Relaxed structures from a DFT study of CO adsorbed on aminated monoclinic HfO2(001), with 3.8 bridging NH2 and 3.8 bridging OH per nm²

They can include metastable forms and reference structures, such as a clean host or a free molecule. Learned potentials proposed many of the starting structures, and made any amorphous part.

A slab (CH24Hf32N8O65), relaxed in r2SCAN+rVV10 with the first 40 atoms held:
130
Lattice="10.179 0 0 0 10.3684 0 0 0 29" pbc="T T F"
H 4.284 1.05 5.001
H 9.373 1.047 5
H 4.287 6.232 5
H 9.374 6.232 5.001
H 3.098 2.048 5.49
H 8.188 2.046 5.488
H 3.101 7.231 5.486
H 8.187 7.23 5.488
N 3.767 1.36 5.815
N 8.857 1.359 5.814
N 3.769 6.543 5.813
N 8.856 6.543 5.814
O 4.429 3.962 6.258
O 9.518 3.962 6.258
O 4.428 9.146 6.258
O 9.518 9.146 6.258
H 0.518 0.019 6.366
H 5.608 0.019 6.365
H 0.519 5.203 6.365
H 5.607 5.203 6.369
O 1.145 0.739 6.639
O 6.234 0.739 6.64
O 1.146 5.925 6.638
O 6.234 5.923 6.642
Hf 2.993 4.974 7.156
Hf 8.082 4.974 7.157
Hf 2.992 10.159 7.157
Hf 8.082 10.158 7.157
Hf 5.071 2.413 7.383
Hf 10.161 2.412 7.382
Hf 5.071 7.597 7.383
Hf 10.16 7.596 7.383
O 1.775 3.385 7.637
O 6.864 3.384 7.637
O 1.775 8.568 7.637
O 6.864 8.569 7.637
O 3.574 1.24 8.471
O 8.664 1.239 8.471
O 3.574 6.424 8.47
O 8.663 6.423 8.471
O 4.039 3.897 8.773
O 9.127 3.897 8.773
O 4.04 9.082 8.774
O 9.126 9.081 8.777
O 0.781 1.692 9.328
O 5.873 1.689 9.328
O 0.781 6.875 9.328
O 5.871 6.875 9.328
Hf 2.464 2.775 9.655
Hf 7.554 2.776 9.657
Hf 2.464 7.961 9.655
Hf 7.551 7.962 9.66
Hf 4.703 0.221 10.113
Hf 9.787 0.224 10.111
Hf 4.697 5.407 10.107
Hf 9.785 5.408 10.109
O 1.319 4.3 10.365
O 6.407 4.298 10.368
O 1.323 9.49 10.361
O 6.413 9.485 10.377
O 3.13 1.332 11.047
O 3.128 6.517 11.044
O 8.215 6.52 11.048
O 8.215 1.334 11.052
O 3.621 3.839 11.328
O 8.711 3.839 11.328
O 3.628 9.023 11.328
O 8.715 9.029 11.341
O 0.339 0.867 12.015
O 5.432 0.869 12.021
O 0.333 6.049 12.013
O 5.431 6.055 12.008
Hf 2.052 4.949 12.263
Hf 7.146 4.95 12.266
Hf 2.054 10.129 12.264
Hf 7.156 10.139 12.286
Hf 4.279 2.398 12.717
Hf 9.373 2.4 12.721
Hf 4.294 7.587 12.715
Hf 9.376 7.59 12.724
O 0.889 3.468 13.032
O 5.969 3.474 13.035
O 0.91 8.624 13.005
O 5.992 8.649 13.034
O 2.699 1.274 13.61
O 7.798 1.285 13.628
O 2.72 6.457 13.604
O 7.794 6.464 13.613
O 3.182 3.937 13.896
O 8.27 3.944 13.894
O 3.194 9.122 13.895
O 8.29 9.134 13.934
O 10.042 1.83 14.744
O 4.97 6.995 14.746
O 10.063 6.984 14.741
O 4.936 1.825 14.751
Hf 1.677 2.754 14.981
Hf 6.747 2.763 14.976
Hf 1.691 7.919 14.964
Hf 6.769 7.949 14.983
Hf 3.741 0.208 15.225
Hf 3.757 5.389 15.221
Hf 8.838 5.399 15.219
Hf 8.84 0.246 15.289
O 0.538 9.601 15.614
O 0.518 4.442 15.7
O 5.617 4.457 15.708
O 5.6 9.628 15.685
H 1.149 10.317 15.93
H 1.144 5.159 15.989
H 6.24 5.175 15.997
H 6.219 10.364 15.965
O 2.289 1.209 16.136
O 7.305 1.212 16.134
O 2.322 6.392 16.134
O 7.417 6.419 16.143
N 2.986 3.807 16.55
N 8.072 3.81 16.541
N 2.976 8.994 16.552
N 8.059 9.007 16.602
H 8.775 3.143 16.836
H 3.652 3.114 16.869
H 3.643 8.304 16.877
H 8.708 8.296 16.921
H 2.472 4.115 17.367
H 7.565 4.088 17.373
H 2.448 9.291 17.363
H 7.492 9.264 17.402
C 9.554 0.839 17.609
O 9.652 0.961 18.725
